Relaxed surfaces of Mn3B (Cmcm)

Miller indices refer to the conventional cell with roughly a = 2.7 Å, b = 8.3 Å, c = 6.6 Å. A slab's termination, or an adsorbate's site, needn't be the most stable one. Unless it was free, the lattice is the bulk crystal's, which may come from another functional.

A (010) slab (8 B and 24 Mn atoms), relaxed in RPBE:
32
Lattice="5.6286 0 0 0 6.731 0 0 0 21.4686" pbc="T T F"
Mn 2.723 5.048 7.051
Mn 5.538 5.048 7.051
Mn 1.463 0.38 7.669
Mn 4.277 0.38 7.669
Mn 1.463 2.985 7.669
Mn 4.277 2.985 7.669
B 0.039 1.683 8.625
B 2.853 1.683 8.625
B 1.383 5.048 8.792
B 4.197 5.048 8.792
Mn 2.802 3.7 9.577
Mn 5.616 3.7 9.577
Mn 2.802 6.396 9.577
Mn 5.616 6.396 9.577
Mn 1.42 1.683 10.264
Mn 4.235 1.683 10.264
Mn 1.422 5.048 11.204
Mn 4.236 5.048 11.204
Mn 0.04 0.335 11.892
Mn 2.854 0.335 11.892
Mn 0.04 3.031 11.892
Mn 2.854 3.031 11.892
B 1.459 1.683 12.677
B 4.274 1.683 12.677
B 2.803 5.048 12.844
B 5.617 5.048 12.844
Mn 1.379 3.746 13.799
Mn 4.194 3.746 13.799
Mn 1.379 6.351 13.799
Mn 4.194 6.351 13.799
Mn 0.119 1.683 14.418
Mn 2.933 1.683 14.418

A (010) slab with C added as an adsorbate (8 B, 1 C and 24 Mn atoms, net moment 0.4 μB), relaxed in RPBE with the first 16 atoms held:
33
Lattice="5.6286 0 0 0 6.731 0 0 0 21.4686" pbc="T T F"
Mn 2.723 5.048 5.801
Mn 5.538 5.048 5.801
Mn 1.463 0.38 6.419
Mn 4.277 0.38 6.419
Mn 1.463 2.985 6.419
Mn 4.277 2.985 6.419
B 0.039 1.683 7.375
B 2.853 1.683 7.375
B 1.383 5.048 7.542
B 4.197 5.048 7.542
Mn 2.802 3.7 8.327
Mn 5.616 3.7 8.327
Mn 2.802 6.396 8.327
Mn 5.616 6.396 8.327
Mn 1.42 1.683 9.014
Mn 4.235 1.683 9.014
Mn 1.395 5.048 9.941
Mn 4.261 5.048 9.934
Mn 0.042 0.331 10.66
Mn 2.866 0.346 10.655
Mn 0.042 3.035 10.66
Mn 2.866 3.019 10.655
B 1.462 1.683 11.45
B 4.293 1.683 11.457
B 2.804 5.048 11.502
B 5.618 5.048 11.649
Mn 1.421 3.764 12.575
Mn 4.168 3.757 12.575
Mn 1.421 6.333 12.575
Mn 4.168 6.339 12.575
Mn 0.133 1.683 13.156
Mn 2.933 1.683 13.172
C 2.807 5.048 13.174

A (010) slab with H added as an adsorbate (8 B, 1 H and 24 Mn atoms, net moment 0.4 μB), relaxed in RPBE with the first 16 atoms held:
33
Lattice="5.6286 0 0 0 6.731 0 0 0 21.4686" pbc="T T F"
Mn 2.723 5.048 5.801
Mn 5.538 5.048 5.801
Mn 1.463 0.38 6.419
Mn 4.277 0.38 6.419
Mn 1.463 2.985 6.419
Mn 4.277 2.985 6.419
B 0.039 1.683 7.375
B 2.853 1.683 7.375
B 1.383 5.048 7.542
B 4.197 5.048 7.542
Mn 2.802 3.7 8.327
Mn 5.616 3.7 8.327
Mn 2.802 6.396 8.327
Mn 5.616 6.396 8.327
Mn 1.42 1.683 9.014
Mn 4.235 1.683 9.014
Mn 1.423 5.046 9.964
Mn 4.238 5.038 9.955
Mn 0.033 0.325 10.633
Mn 2.867 0.32 10.629
Mn 0.042 3.027 10.647
Mn 2.858 3.03 10.642
B 1.46 1.668 11.374
B 4.272 1.678 11.441
B 2.805 5.045 11.605
B 5.623 5.05 11.597
Mn 1.389 6.344 12.535
Mn 4.201 6.342 12.539
Mn 1.377 3.742 12.568
Mn 4.199 3.73 12.55
Mn 2.901 1.636 13.121
Mn 0.108 1.653 13.117
H 1.535 0.69 13.943

A (010) slab with H added as an adsorbate (8 B, 1 H and 24 Mn atoms, net moment 0.3 μB), relaxed in RPBE with the first 16 atoms held:
33
Lattice="5.6286 0 0 0 6.731 0 0 0 21.4686" pbc="T T F"
Mn 2.723 5.048 5.801
Mn 5.538 5.048 5.801
Mn 1.463 0.38 6.419
Mn 4.277 0.38 6.419
Mn 1.463 2.985 6.419
Mn 4.277 2.985 6.419
B 0.039 1.683 7.375
B 2.853 1.683 7.375
B 1.383 5.048 7.542
B 4.197 5.048 7.542
Mn 2.802 3.7 8.327
Mn 5.616 3.7 8.327
Mn 2.802 6.396 8.327
Mn 5.616 6.396 8.327
Mn 1.42 1.683 9.014
Mn 4.235 1.683 9.014
Mn 1.418 5.048 9.955
Mn 4.24 5.047 9.956
Mn 0.04 0.326 10.636
Mn 2.857 0.329 10.647
Mn 2.857 3.038 10.629
Mn 0.042 3.035 10.656
B 1.462 1.687 11.421
B 4.276 1.685 11.415
B 2.798 5.043 11.585
B 5.625 5.01 11.615
Mn 4.198 6.34 12.532
Mn 1.369 6.355 12.54
Mn 1.416 3.736 12.595
Mn 4.181 3.739 12.563
Mn 0.099 1.675 13.149
Mn 2.931 1.657 13.12
H 2.783 3.336 13.746

A (010) slab with OH added as an adsorbate (8 B, 1 H, 24 Mn and 1 O atoms, net moment 0.4 μB), relaxed in RPBE with the first 16 atoms held:
34
Lattice="5.6286 0 0 0 6.731 0 0 0 21.4686" pbc="T T F"
Mn 2.723 5.048 5.801
Mn 5.538 5.048 5.801
Mn 1.463 0.38 6.419
Mn 4.277 0.38 6.419
Mn 1.463 2.985 6.419
Mn 4.277 2.985 6.419
B 0.039 1.683 7.375
B 2.853 1.683 7.375
B 1.383 5.048 7.542
B 4.197 5.048 7.542
Mn 2.802 3.7 8.327
Mn 5.616 3.7 8.327
Mn 2.802 6.396 8.327
Mn 5.616 6.396 8.327
Mn 1.42 1.683 9.014
Mn 4.235 1.683 9.014
Mn 4.235 5.051 9.944
Mn 1.423 5.048 9.956
Mn 0.059 0.339 10.643
Mn 0.057 3.03 10.64
Mn 2.845 0.343 10.658
Mn 2.846 3.026 10.655
B 4.285 1.682 11.4
B 1.458 1.684 11.504
B 2.796 5.049 11.592
B 5.624 5.049 11.592
Mn 4.194 3.763 12.515
Mn 4.195 6.337 12.516
Mn 1.381 3.738 12.554
Mn 1.379 6.359 12.558
Mn 0.095 1.691 13.214
Mn 2.969 1.687 13.187
O 4.315 1.721 14.654
H 4.305 2.49 15.25

A (010) slab (12 B and 36 Mn atoms), relaxed in RPBE:
48
Lattice="5.6286 0 0 0 6.731 0 0 0 25.6092" pbc="T T F"
Mn 2.727 5.048 7.05
Mn 5.541 5.048 7.05
Mn 1.465 0.377 7.663
Mn 4.28 0.377 7.663
Mn 1.465 2.989 7.663
Mn 4.28 2.989 7.663
B 0.041 1.683 8.607
B 2.855 1.683 8.607
B 1.378 5.048 8.785
B 4.193 5.048 8.785
Mn 2.798 3.708 9.583
Mn 5.613 3.708 9.583
Mn 2.798 6.389 9.583
Mn 5.613 6.389 9.583
Mn 1.414 1.683 10.231
Mn 4.229 1.683 10.231
Mn 1.42 5.048 11.244
Mn 4.235 5.048 11.244
Mn 0.047 0.344 11.871
Mn 2.861 0.344 11.871
Mn 0.047 3.022 11.871
Mn 2.861 3.022 11.871
B 1.449 1.683 12.686
B 4.263 1.683 12.686
B 0 5.048 12.923
B 2.814 5.048 12.923
Mn 1.402 3.709 13.738
Mn 4.216 3.709 13.738
Mn 1.402 6.387 13.738
Mn 4.216 6.387 13.738
Mn 0.028 1.683 14.365
Mn 2.843 1.683 14.365
Mn 0.034 5.048 15.379
Mn 2.849 5.048 15.379
Mn 1.465 0.342 16.027
Mn 4.279 0.342 16.027
Mn 1.465 3.023 16.027
Mn 4.279 3.023 16.027
B 0.07 1.683 16.825
B 2.885 1.683 16.825
B 1.408 5.048 17.002
B 4.222 5.048 17.002
Mn 2.798 3.742 17.946
Mn 5.612 3.742 17.946
Mn 2.798 6.354 17.946
Mn 5.612 6.354 17.946
Mn 1.536 1.683 18.559
Mn 4.35 1.683 18.559

A (010) slab with N added as an adsorbate (24 B, 72 Mn and 1 N atoms, net moment 4.2 μB), relaxed in RPBE with the first 48 atoms held:
97
Lattice="5.6286 6.731 0 -5.6286 6.731 0 0 0 25.6092" pbc="T T F"
Mn -2.901 5.048 5.8
Mn -0.087 5.048 5.8
Mn 2.727 5.048 5.8
Mn -0.087 11.779 5.8
Mn -1.349 2.989 6.413
Mn 1.465 2.989 6.413
Mn -4.163 7.108 6.413
Mn -1.349 7.108 6.413
Mn 1.465 7.108 6.413
Mn 4.28 7.108 6.413
Mn -1.349 9.72 6.413
Mn 1.465 9.72 6.413
B 0.041 1.683 7.357
B -2.773 8.414 7.357
B 0.041 8.414 7.357
B 2.855 8.414 7.357
B -1.436 5.048 7.535
B 1.378 5.048 7.535
B 4.193 5.048 7.535
B 1.378 11.779 7.535
Mn -2.83 3.708 8.333
Mn -0.016 3.708 8.333
Mn 2.798 3.708 8.333
Mn -2.83 6.389 8.333
Mn -0.016 6.389 8.333
Mn 2.798 6.389 8.333
Mn -0.016 10.439 8.333
Mn -0.016 13.12 8.333
Mn -1.4 1.683 8.981
Mn -4.214 8.414 8.981
Mn -1.4 8.414 8.981
Mn 1.414 8.414 8.981
Mn -4.208 5.048 9.994
Mn -1.394 5.048 9.994
Mn 1.42 5.048 9.994
Mn -1.394 11.779 9.994
Mn 0.047 0.344 10.621
Mn 0.047 3.022 10.621
Mn -2.768 7.075 10.621
Mn 0.047 7.075 10.621
Mn 2.861 7.075 10.621
Mn -2.768 9.753 10.621
Mn 0.047 9.753 10.621
Mn 2.861 9.753 10.621
B -1.365 1.683 11.436
B -4.18 8.414 11.436
B -1.365 8.414 11.436
B 1.449 8.414 11.436
B -2.813 5.052 11.677
B 0.003 5.056 11.675
B 2.818 5.05 11.68
B 0.006 11.78 11.68
Mn -1.407 3.707 12.477
Mn 1.399 3.71 12.48
Mn -4.224 6.394 12.493
Mn -1.411 6.397 12.484
Mn 1.407 6.396 12.491
Mn 4.222 6.389 12.494
Mn -1.405 10.441 12.48
Mn 1.41 10.44 12.479
Mn 0.02 1.69 13.111
Mn -2.791 8.423 13.115
Mn 0.041 8.409 13.116
Mn 2.845 8.42 13.103
Mn 2.83 5.048 14.124
Mn -2.768 5.052 14.129
Mn 0.027 5.061 14.125
Mn 0.044 11.767 14.124
Mn 1.439 3.028 14.769
Mn -1.362 3.067 14.762
Mn 4.267 7.047 14.791
Mn -4.199 7.068 14.796
Mn -1.363 7.08 14.774
Mn 1.486 7.066 14.802
Mn -1.36 9.752 14.768
Mn 1.452 9.786 14.771
B -2.782 8.423 15.54
B 0.047 8.418 15.528
B 2.857 8.438 15.521
B 0.038 1.698 15.578
B -4.194 5.062 15.739
B 1.411 5.065 15.744
B -1.408 11.761 15.685
B -1.387 5.058 15.761
Mn 2.829 3.746 16.645
Mn -2.764 3.734 16.695
Mn 0.012 3.751 16.709
Mn -2.82 6.356 16.693
Mn -0.009 6.367 16.702
Mn 0.017 10.52 16.663
Mn -0.073 13.022 16.794
Mn 2.867 6.261 16.882
Mn -1.391 1.749 17.057
Mn -4.14 8.399 17.249
Mn -1.358 8.454 17.235
Mn 1.419 8.511 17.231
N 4.238 7.006 17.953

A (010) slab with O added as an adsorbate (24 B, 72 Mn and 1 O atoms, net moment 3.7 μB), relaxed in RPBE with the first 48 atoms held:
97
Lattice="5.6286 6.731 0 -5.6286 6.731 0 0 0 25.6092" pbc="T T F"
Mn -2.901 5.048 5.8
Mn -0.087 5.048 5.8
Mn 2.727 5.048 5.8
Mn -0.087 11.779 5.8
Mn -1.349 2.989 6.413
Mn 1.465 2.989 6.413
Mn -4.163 7.108 6.413
Mn -1.349 7.108 6.413
Mn 1.465 7.108 6.413
Mn 4.28 7.108 6.413
Mn -1.349 9.72 6.413
Mn 1.465 9.72 6.413
B 0.041 1.683 7.357
B -2.773 8.414 7.357
B 0.041 8.414 7.357
B 2.855 8.414 7.357
B -1.436 5.048 7.535
B 1.378 5.048 7.535
B 4.193 5.048 7.535
B 1.378 11.779 7.535
Mn -2.83 3.708 8.333
Mn -0.016 3.708 8.333
Mn 2.798 3.708 8.333
Mn -2.83 6.389 8.333
Mn -0.016 6.389 8.333
Mn 2.798 6.389 8.333
Mn -0.016 10.439 8.333
Mn -0.016 13.12 8.333
Mn -1.4 1.683 8.981
Mn -4.214 8.414 8.981
Mn -1.4 8.414 8.981
Mn 1.414 8.414 8.981
Mn -4.208 5.048 9.994
Mn -1.394 5.048 9.994
Mn 1.42 5.048 9.994
Mn -1.394 11.779 9.994
Mn 0.047 0.344 10.621
Mn 0.047 3.022 10.621
Mn -2.768 7.075 10.621
Mn 0.047 7.075 10.621
Mn 2.861 7.075 10.621
Mn -2.768 9.753 10.621
Mn 0.047 9.753 10.621
Mn 2.861 9.753 10.621
B -1.365 1.683 11.436
B -4.18 8.414 11.436
B -1.365 8.414 11.436
B 1.449 8.414 11.436
B -2.812 5.05 11.674
B -0.002 5.048 11.675
B 2.819 5.048 11.679
B 0 11.784 11.676
Mn -1.416 3.709 12.485
Mn 1.408 3.707 12.481
Mn -4.218 6.39 12.486
Mn -1.414 6.394 12.486
Mn 1.404 6.385 12.488
Mn 4.215 6.389 12.493
Mn -1.406 10.44 12.482
Mn 1.403 10.441 12.486
Mn 0.023 1.685 13.11
Mn -2.773 8.412 13.11
Mn 0.03 8.413 13.114
Mn 2.834 8.42 13.114
Mn 2.85 5.027 14.127
Mn -2.764 5.053 14.146
Mn 0.013 5.067 14.116
Mn 0.044 11.78 14.127
Mn -1.353 3.028 14.769
Mn 1.458 3.017 14.76
Mn 1.467 7.045 14.771
Mn -4.16 7.074 14.761
Mn -1.338 7.079 14.792
Mn 4.254 7.069 14.787
Mn -1.35 9.776 14.774
Mn 1.453 9.772 14.798
B 0.071 1.673 15.544
B -2.772 8.422 15.529
B 2.874 8.424 15.534
B 0.063 8.414 15.566
B 1.377 5.03 15.69
B -1.393 11.792 15.734
B -4.21 5.063 15.758
B -1.356 5.105 15.781
Mn 2.792 3.777 16.644
Mn -0.012 3.721 16.655
Mn -2.812 3.765 16.701
Mn -2.819 6.372 16.705
Mn 0.004 10.511 16.747
Mn -0.014 13.108 16.654
Mn 2.76 6.268 16.82
Mn 0.066 6.378 16.844
Mn 1.516 8.446 17.168
Mn -1.389 8.533 17.222
Mn -1.296 1.681 17.251
Mn -4.119 8.412 17.293
O 1.476 6.84 18.101

A (010) slab (24 B and 72 Mn atoms), relaxed in RPBE with the first 48 atoms held:
96
Lattice="5.6286 6.731 0 -5.6286 6.731 0 0 0 25.6092" pbc="T T F"
Mn -2.901 5.048 5.8
Mn -0.087 5.048 5.8
Mn 2.727 5.048 5.8
Mn -0.087 11.779 5.8
Mn -1.349 2.989 6.413
Mn 1.465 2.989 6.413
Mn -4.163 7.108 6.413
Mn -1.349 7.108 6.413
Mn 1.465 7.108 6.413
Mn 4.28 7.108 6.413
Mn -1.349 9.72 6.413
Mn 1.465 9.72 6.413
B 0.041 1.683 7.357
B -2.773 8.414 7.357
B 0.041 8.414 7.357
B 2.855 8.414 7.357
B -1.436 5.048 7.535
B 1.378 5.048 7.535
B 4.193 5.048 7.535
B 1.378 11.779 7.535
Mn -2.83 3.708 8.333
Mn -0.016 3.708 8.333
Mn 2.798 3.708 8.333
Mn -2.83 6.389 8.333
Mn -0.016 6.389 8.333
Mn 2.798 6.389 8.333
Mn -0.016 10.439 8.333
Mn -0.016 13.12 8.333
Mn -1.4 1.683 8.981
Mn -4.214 8.414 8.981
Mn -1.4 8.414 8.981
Mn 1.414 8.414 8.981
Mn -4.208 5.048 9.994
Mn -1.394 5.048 9.994
Mn 1.42 5.048 9.994
Mn -1.394 11.779 9.994
Mn 0.047 0.344 10.621
Mn 0.047 3.022 10.621
Mn -2.768 7.075 10.621
Mn 0.047 7.075 10.621
Mn 2.861 7.075 10.621
Mn -2.768 9.753 10.621
Mn 0.047 9.753 10.621
Mn 2.861 9.753 10.621
B -1.365 1.683 11.436
B -4.18 8.414 11.436
B -1.365 8.414 11.436
B 1.449 8.414 11.436
B -2.815 5.049 11.673
B 0 5.048 11.673
B 2.814 5.049 11.674
B 0 11.78 11.673
Mn -1.412 3.71 12.486
Mn 1.402 3.709 12.487
Mn -4.226 6.388 12.487
Mn -1.412 6.388 12.487
Mn 1.402 6.388 12.487
Mn 4.216 6.388 12.488
Mn -1.412 10.441 12.488
Mn 1.402 10.441 12.488
Mn 0.03 1.684 13.115
Mn -2.784 8.415 13.116
Mn 0.03 8.415 13.116
Mn 2.845 8.415 13.115
Mn 0.036 5.05 14.129
Mn -2.778 5.05 14.13
Mn 2.85 5.05 14.13
Mn 0.036 11.783 14.13
Mn -1.348 3.025 14.774
Mn 1.469 3.025 14.775
Mn -4.162 7.077 14.775
Mn -1.347 7.077 14.776
Mn 1.468 7.077 14.775
Mn 4.282 7.077 14.776
Mn -1.348 9.757 14.777
Mn 1.466 9.757 14.776
B 0.073 1.686 15.574
B -2.741 8.416 15.575
B 0.072 8.416 15.576
B 2.886 8.418 15.576
B 1.411 5.05 15.751
B -4.219 5.051 15.752
B -1.404 5.051 15.751
B -1.404 11.782 15.752
Mn -2.829 3.745 16.695
Mn -0.015 3.744 16.694
Mn 2.8 3.744 16.696
Mn -2.829 6.358 16.695
Mn -0.015 6.358 16.693
Mn 2.799 6.359 16.694
Mn -0.014 10.476 16.694
Mn -0.016 13.09 16.695
Mn -1.276 1.686 17.308
Mn -4.092 8.416 17.308
Mn -1.277 8.417 17.31
Mn 1.538 8.418 17.308
